Relaxed crystal structures

K2AgF4 (Cmce), relaxed in PBE:
{"group": "Cmce", "cell": {"a": 6.104, "b": 13.141, "c": 6.462}, "sites": [["K", "8f", 0, 0.1429, 0.4757], ["Ag", "4a", 0, 0, 0], ["F", "8e", 0.25, 0.4808, 0.25], ["F", "8f", 0, 0.1643, 0.0628]]}

AgNiF6 (P-1), relaxed in PBE:
{"group": "P-1", "cell": {"a": 5.542, "b": 5.634, "c": 5.378, "alpha": 56.96, "beta": 55.99, "gamma": 53.7}, "sites": [["Ni", "1a", 0, 0, 0], ["Ag", "1h", 0.5, 0.5, 0.5], ["F", "2i", 0.7702, 0.0887, 0.3707], ["F", "2i", 0.3658, 0.7753, 0.0909], ["F", "2i", 0.0771, 0.3427, 0.7981]]}

AgAuF8 (C2), relaxed in PBE:
{"group": "I2", "cell": {"a": 8.062, "b": 6.15, "c": 6.608, "beta": 89.65}, "sites": [["Ag", "2a", 0, 0, 0], ["Au", "2b", 0.5, 0.2454, 0], ["F", "4c", 0.3315, 0.023, 0.0329], ["F", "4c", 0.9637, 0.7423, 0.2057], ["F", "4c", 0.9668, 0.2172, 0.1973], ["F", "4c", 0.3301, 0.4606, 0.0368]]}

AgAuF8 (R-3), relaxed in PBE:
{"group": "R-3", "cell": {"a": 6.657, "c": 10.927}, "sites": [["Au", "3a", 0, 0, 0], ["Ag", "3b", 0, 0, 0.5], ["F", "6c", 0, 0, 0.3264], ["F", "18f", 0.2037, 0.2566, 0.1056]]}
